Relaxed crystal structures

WRhPt (Imm2), relaxed in r2SCAN:
{"group": "Imm2", "cell": {"a": 2.744, "b": 3.874, "c": 8.316}, "sites": [["W", "2a", 0, 0, 0], ["Pt", "2a", 0, 0, 0.3314], ["Rh", "2a", 0, 0, 0.6586]]}

WIrPt (Imm2), relaxed in r2SCAN:
{"group": "Imm2", "cell": {"a": 2.757, "b": 3.887, "c": 8.366}, "sites": [["W", "2a", 0, 0, 0], ["Pt", "2a", 0, 0, 0.3296], ["Ir", "2a", 0, 0, 0.6557]]}

WRhPd (Imm2), relaxed in r2SCAN:
{"group": "Imm2", "cell": {"a": 2.742, "b": 3.861, "c": 8.257}, "sites": [["W", "2a", 0, 0, 0], ["Pd", "2a", 0, 0, 0.33], ["Rh", "2a", 0, 0, 0.6586]]}

WCoPt (Imm2), relaxed in r2SCAN:
{"group": "Imm2", "cell": {"a": 2.748, "b": 3.694, "c": 8.173}, "sites": [["W", "2a", 0, 0, 0], ["Pt", "2a", 0, 0, 0.3242], ["Co", "2a", 0, 0, 0.6527]]}

WCoPt (Imm2), relaxed in PBEsol:
{"group": "Imm2", "cell": {"a": 2.692, "b": 3.7, "c": 8.122}, "sites": [["W", "2a", 0, 0, 0], ["Pt", "2a", 0, 0, 0.3229], ["Co", "2a", 0, 0, 0.6517]]}

W2RhPt3 (Pmm2), relaxed in r2SCAN:
{"group": "Pmm2", "cell": {"a": 2.755, "b": 3.92, "c": 8.305}, "sites": [["W", "1a", 0, 0, 0], ["Pt", "1d", 0.5, 0.5, 0.1651], ["Pt", "1a", 0, 0, 0.3417], ["W", "1d", 0.5, 0.5, 0.5091], ["Rh", "1a", 0, 0, 0.6673], ["Pt", "1d", 0.5, 0.5, 0.837]]}

W2RhPt3 (C2), relaxed in r2SCAN:
{"group": "C2", "cell": {"a": 4.791, "b": 8.303, "c": 4.79, "beta": 109.76}, "sites": [["W", "2a", 0, -0.0018, 0], ["W", "2b", 0, 0.5, 0.5], ["Pt", "2a", 0, 0.3339, 0], ["Pt", "2b", 0, 0.833, 0.5], ["Rh", "2a", 0, 0.6598, 0], ["Pt", "2b", 0, 0.1605, 0.5]]}

W2RhPt3 (Pmn21), relaxed in r2SCAN:
{"group": "Pmn2_1", "cell": {"a": 4.482, "b": 4.775, "c": 8.402}, "sites": [["W", "2a", 0, 0.9313, 0.154], ["W", "2a", 0, 0.4226, 0.3319], ["Rh", "2a", 0, 0.914, 0.8252], ["Pt", "2a", 0, 0.4129, 0.6624], ["Pt", "2a", 0, 0.9221, 0.486], ["Pt", "2a", 0, 0.4271, -0.0013]]}

W2RhPt3 (Cm), relaxed in r2SCAN:
{"group": "Cm", "cell": {"a": 9.182, "b": 2.756, "c": 7.84, "beta": 115.25}, "sites": [["W", "2a", 0, 0, 0], ["W", "2a", -0.0015, 0, 0.4918], ["Pt", "2a", 0.6649, 0, 0.8316], ["Pt", "2a", 0.6653, 0, 0.3264], ["Rh", "2a", 0.3396, 0, 0.1662], ["Pt", "2a", 0.3374, 0, 0.6651]]}
